Relaxed crystal structures

CaPbI4 (C2/m), relaxed in HSE06+D3:
{"group": "C2/m", "cell": {"a": 15.544, "b": 4.459, "c": 7.816, "beta": 119.57}, "sites": [["Ca", "2a", 0, 0, 0], ["Pb", "2d", 0, 0.5, 0.5], ["I", "4i", 0.1346, 0, 0.81], ["I", "4i", 0.3682, 0, 0.7112]]}

MgGeBr4 (R-3m), relaxed in HSE06+D3:
{"group": "R-3m", "cell": {"a": 3.872, "c": 37.49}, "sites": [["Mg", "3a", 0, 0, 0], ["Ge", "3b", 0, 0, 0.5], ["Br", "6c", 0, 0, 0.2107], ["Br", "6c", 0, 0, 0.3724]]}

MgSnF4 (C2), relaxed in HSE06+D3:
{"group": "C2", "cell": {"a": 13.173, "b": 5.466, "c": 4.901, "beta": 108.99}, "sites": [["Mg", "2a", 0, 0, 0], ["Mg", "2b", 0, 0.462, 0.5], ["Sn", "4c", 0.2063, 0.852, 0.7312], ["F", "4c", 0.0532, 0.7404, 0.7913], ["F", "4c", 0.0631, 0.2243, 0.7959], ["F", "4c", 0.1384, 0.0104, 0.3262], ["F", "4c", 0.1488, 0.5353, 0.4782]]}

BaPbI4 (C2/m), relaxed in HSE06+D3:
{"group": "C2/m", "cell": {"a": 15.664, "b": 4.766, "c": 8.354, "beta": 121.64}, "sites": [["Ba", "2a", 0, 0, 0], ["Pb", "2d", 0, 0.5, 0.5], ["I", "4i", 0.1354, 0, 0.7852], ["I", "4i", 0.3639, 0, 0.6806]]}

PbI2 (P-3m1), relaxed in HSE06+D3:
{"group": "P-3m1", "cell": {"a": 4.515, "c": 6.827}, "sites": [["Pb", "1a", 0, 0, 0], ["I", "2d", "1/3", "2/3", 0.2737]]}

PbMgI4 (P2/m), relaxed in HSE06+D3:
{"group": "P2/m", "cell": {"a": 6.71, "b": 4.244, "c": 7.662, "beta": 91.49}, "sites": [["Pb", "1a", 0, 0, 0], ["Mg", "1f", 0, 0.5, 0.5], ["I", "2m", 0.2473, 0, 0.3581], ["I", "2n", 0.2705, 0.5, 0.8068]]}

CaGeI4 (C2/m), relaxed in HSE06+D3:
{"group": "C2/m", "cell": {"a": 15.385, "b": 4.286, "c": 7.482, "beta": 118.87}, "sites": [["Ca", "2a", 0, 0, 0], ["Ge", "2d", 0, 0.5, 0.5], ["I", "4i", 0.1288, 0, 0.7857], ["I", "4i", 0.37, 0, 0.6933]]}

CaPbCl4 (C2/m), relaxed in HSE06+D3:
{"group": "C2/m", "cell": {"a": 13.27, "b": 4.181, "c": 7.337, "beta": 122.93}, "sites": [["Ca", "2a", 0, 0, 0], ["Pb", "2d", 0, 0.5, 0.5], ["Cl", "4i", 0.1286, 0, 0.8113], ["Cl", "4i", 0.3741, 0, 0.7224]]}

CaGeBr4 (R-3m), relaxed in HSE06+D3:
{"group": "R-3m", "cell": {"a": 4.09, "c": 74.064}, "sites": [["Ca", "3a", 0, 0, 0], ["Ca", "3b", 0, 0, 0.5], ["Ge", "6c", 0, 0, 0.0833], ["Br", "6c", 0, 0, 0.1884], ["Br", "6c", 0, 0, 0.2708], ["Br", "6c", 0, 0, 0.3551], ["Br", "6c", 0, 0, 0.4374]]}

MgGeI2Br2 (R-3m), relaxed in HSE06+D3:
{"group": "R-3m", "cell": {"a": 4.042, "c": 38.805}, "sites": [["Mg", "3a", 0, 0, 0], ["Ge", "3b", 0, 0, 0.5], ["Br", "6c", 0, 0, 0.207], ["I", "6c", 0, 0, 0.3766]]}
